Relaxed structures from a DFT study of CH3Cl adsorbed on Si-terminated HfSi(210) (axes b < c < a)

They can include metastable forms and reference structures, such as a clean host or a free molecule. Learned potentials proposed many of the starting structures, and made any amorphous part.

A slab (CClH3Hf24Si24), relaxed in rev-vdW-DF2 with the first 20 atoms held:
53
Lattice="11.48 0 0 -4.7718 9.3161 0 0 0 22.5" pbc="T T F"
Si 0.788 1.233 6
Si 4.815 4.577 6
Si -1.598 5.891 6
Si 2.429 9.235 6
Hf 9.566 1.217 6.156
Hf 3.223 2.393 6.156
Hf 7.18 5.875 6.156
Hf 0.837 7.051 6.156
Hf 6.514 2.595 6.669
Hf 0.172 3.771 6.669
Hf 4.129 7.253 6.669
Hf -2.214 8.428 6.669
Si 4.923 0.411 6.825
Si 8.95 3.754 6.825
Si 2.537 5.069 6.825
Si 6.564 8.412 6.825
Si 2.329 3.303 8.543
Si 7.395 4.618 8.543
Si -0.057 7.961 8.543
Si 5.009 9.276 8.543
Hf 2.3 9.274 8.748
Hf 0.738 1.11 8.76
Hf 4.686 4.613 8.76
Hf -1.649 5.768 8.763
Hf 4.032 1.339 9.239
Hf 1.642 5.999 9.244
Hf 9.173 2.484 9.251
Si 0.077 3.759 9.35
Hf 6.791 7.143 9.253
Si -2.309 8.417 9.348
Si 6.451 2.527 9.38
Si 4.065 7.189 9.355
Hf 2.238 3.339 11.18
Hf 7.366 4.536 11.19
Hf -0.153 7.994 11.175
Hf 4.987 9.19 11.184
Si 2.558 7.984 11.327
Si -0.147 2.081 11.351
Si 4.95 3.322 11.358
Si -2.537 6.735 11.362
Hf 1.585 0.086 11.621
Hf -0.792 4.751 11.625
Hf 4.355 5.904 11.622
Hf 6.748 1.239 11.719
Si 3.966 1.195 12.037
Si 9.052 2.566 12.052
Si 1.609 5.854 12.064
Si 6.649 7.205 12.071
Cl 6.968 0.998 14.39
H 1.086 8.218 14.588
H 4.74 0.296 14.865
C 0.951 9.185 15.086
H 1.153 9.128 16.16

A slab (CClH3Hf24Si24), relaxed in rev-vdW-DF2 with the first 20 atoms held:
53
Lattice="11.48 0 0 -4.7718 9.3161 0 0 0 22.5" pbc="T T F"
Si 0.788 1.233 6
Si 4.815 4.577 6
Si -1.598 5.891 6
Si 2.429 9.235 6
Hf 9.566 1.217 6.156
Hf 3.223 2.393 6.156
Hf 7.18 5.875 6.156
Hf 0.837 7.051 6.156
Hf 6.514 2.595 6.669
Hf 0.172 3.771 6.669
Hf 4.129 7.253 6.669
Hf -2.214 8.428 6.669
Si 4.923 0.411 6.825
Si 8.95 3.754 6.825
Si 2.537 5.069 6.825
Si 6.564 8.412 6.825
Si 2.329 3.303 8.543
Si 7.395 4.618 8.543
Si -0.057 7.961 8.543
Si 5.009 9.276 8.543
Hf 0.74 1.107 8.758
Hf 4.687 4.613 8.751
Hf -1.648 5.766 8.769
Hf 2.3 9.271 8.754
Hf 4.026 1.337 9.241
Hf 1.642 5.995 9.244
Hf 6.794 7.145 9.248
Hf 9.181 2.485 9.254
Si 6.452 2.527 9.353
Si 0.081 3.756 9.352
Si 4.065 7.185 9.352
Si -2.309 8.417 9.376
Hf 2.245 3.337 11.178
Hf 7.373 4.527 11.186
Hf -0.143 7.988 11.185
Hf 4.982 9.182 11.18
Si -0.147 2.071 11.33
Si 4.956 3.322 11.349
Si -2.533 6.735 11.362
Si 2.564 7.979 11.36
Hf 6.75 1.243 11.619
Hf -0.792 4.744 11.628
Hf 4.35 5.897 11.615
Hf 1.594 0.096 11.725
Si 4.019 1.192 12.046
Si 6.642 7.18 12.039
Si 9.044 2.545 12.07
Si 1.607 5.846 12.067
Cl 1.518 0.413 14.396
H 10.661 0.836 14.564
H 6.291 8.411 14.844
C 11.331 0.131 15.07
H -0.084 0.323 16.145

A slab (CClH3Hf24Si24), relaxed in rev-vdW-DF2 with the first 20 atoms held:
53
Lattice="11.48 0 0 -4.7718 9.3161 0 0 0 22.5" pbc="T T F"
Si 0.788 1.233 6
Si 4.815 4.577 6
Si -1.598 5.891 6
Si 2.429 9.235 6
Hf 9.566 1.217 6.156
Hf 3.223 2.393 6.156
Hf 7.18 5.875 6.156
Hf 0.837 7.051 6.156
Hf 6.514 2.595 6.669
Hf 0.172 3.771 6.669
Hf 4.129 7.253 6.669
Hf -2.214 8.428 6.669
Si 4.923 0.411 6.825
Si 8.95 3.754 6.825
Si 2.537 5.069 6.825
Si 6.564 8.412 6.825
Si 2.329 3.303 8.543
Si 7.395 4.618 8.543
Si -0.057 7.961 8.543
Si 5.009 9.276 8.543
Hf 2.3 9.275 8.747
Hf 0.738 1.109 8.76
Hf 4.686 4.614 8.76
Hf -1.649 5.769 8.763
Hf 4.034 1.339 9.242
Hf 1.641 6 9.239
Hf 9.173 2.483 9.25
Si 0.076 3.76 9.349
Hf 6.79 7.144 9.255
Si -2.309 8.416 9.35
Si 6.451 2.529 9.382
Si 4.065 7.189 9.355
Hf 2.237 3.341 11.179
Hf 7.363 4.537 11.19
Hf -0.155 7.992 11.176
Hf 4.983 9.191 11.183
Si -0.147 2.081 11.349
Si 2.556 7.984 11.324
Si 4.948 3.325 11.356
Si -2.539 6.735 11.363
Hf 1.584 0.086 11.624
Hf -0.793 4.752 11.624
Hf 4.353 5.904 11.623
Hf 6.741 1.238 11.719
Si 3.963 1.198 12.048
Si 9.05 2.564 12.043
Si 1.607 5.857 12.061
Si 6.645 7.207 12.073
Cl 6.53 0.902 14.361
H 3.806 9.047 14.692
H 8.769 1.513 14.923
C 8.155 0.634 15.144
H 7.967 0.511 16.215

A slab (CClH3Hf24Si24), relaxed in rev-vdW-DF2 with the first 20 atoms held:
53
Lattice="11.48 0 0 -4.7718 9.3161 0 0 0 22.5" pbc="T T F"
Si 0.788 1.233 6
Si 4.815 4.577 6
Si -1.598 5.891 6
Si 2.429 9.235 6
Hf 9.566 1.217 6.156
Hf 3.223 2.393 6.156
Hf 7.18 5.875 6.156
Hf 0.837 7.051 6.156
Hf 6.514 2.595 6.669
Hf 0.172 3.771 6.669
Hf 4.129 7.253 6.669
Hf -2.214 8.428 6.669
Si 4.923 0.411 6.825
Si 8.95 3.754 6.825
Si 2.537 5.069 6.825
Si 6.564 8.412 6.825
Si 2.329 3.303 8.543
Si 7.395 4.618 8.543
Si -0.057 7.961 8.543
Si 5.009 9.276 8.543
Hf 0.737 1.11 8.758
Hf 4.686 4.614 8.761
Hf -1.649 5.769 8.761
Hf 2.299 9.275 8.755
Hf 4.03 1.341 9.237
Hf 1.641 6.001 9.24
Hf 9.173 2.485 9.25
Si 0.077 3.761 9.348
Hf 6.79 7.144 9.253
Si -2.31 8.417 9.348
Si 6.449 2.528 9.382
Si 4.064 7.191 9.357
Hf 2.237 3.341 11.178
Hf 7.364 4.535 11.189
Hf -0.154 7.993 11.177
Hf 4.979 9.193 11.189
Si -0.148 2.083 11.345
Si 2.556 7.987 11.35
Si 4.949 3.323 11.362
Si -2.54 6.736 11.36
Hf 1.58 0.087 11.62
Hf -0.794 4.752 11.623
Hf 4.353 5.905 11.623
Hf 6.744 1.239 11.714
Si 3.961 1.195 12.033
Si 9.054 2.567 12.042
Si 1.606 5.856 12.061
Si 6.645 7.205 12.071
Cl 6.823 0.918 14.408
H 4.826 2.164 14.747
H 6.301 3.21 14.781
C 5.849 2.273 15.123
H 5.908 2.16 16.21

A slab (CClH3Hf24Si24), relaxed in rev-vdW-DF2 with the first 20 atoms held:
53
Lattice="11.48 0 0 -4.7718 9.3161 0 0 0 22.5" pbc="T T F"
Si 0.788 1.233 6
Si 4.815 4.577 6
Si -1.598 5.891 6
Si 2.429 9.235 6
Hf 9.566 1.217 6.156
Hf 3.223 2.393 6.156
Hf 7.18 5.875 6.156
Hf 0.837 7.051 6.156
Hf 6.514 2.595 6.669
Hf 0.172 3.771 6.669
Hf 4.129 7.253 6.669
Hf -2.214 8.428 6.669
Si 4.923 0.411 6.825
Si 8.95 3.754 6.825
Si 2.537 5.069 6.825
Si 6.564 8.412 6.825
Si 2.329 3.303 8.543
Si 7.395 4.618 8.543
Si -0.057 7.961 8.543
Si 5.009 9.276 8.543
Hf 2.3 9.275 8.747
Hf 0.738 1.109 8.76
Hf 4.686 4.614 8.76
Hf -1.649 5.769 8.763
Hf 4.034 1.339 9.242
Hf 1.641 5.999 9.239
Hf 9.173 2.483 9.251
Si 0.076 3.76 9.349
Hf 6.791 7.144 9.255
Si -2.309 8.416 9.35
Si 6.451 2.529 9.382
Si 4.065 7.189 9.355
Hf 2.238 3.341 11.179
Hf 7.363 4.537 11.19
Hf -0.155 7.992 11.176
Hf 4.983 9.191 11.183
Si -0.147 2.081 11.349
Si 2.556 7.983 11.322
Si 4.948 3.324 11.357
Si -2.539 6.735 11.363
Hf 1.584 0.086 11.624
Hf -0.792 4.752 11.624
Hf 4.353 5.904 11.622
Hf 6.741 1.237 11.719
Si 3.964 1.198 12.048
Si 9.05 2.564 12.043
Si 1.607 5.857 12.061
Si 6.645 7.207 12.073
Cl 6.545 0.885 14.36
H 3.803 8.989 14.652
H 8.8 1.449 14.904
C 8.174 0.578 15.121
H 7.996 0.444 16.193
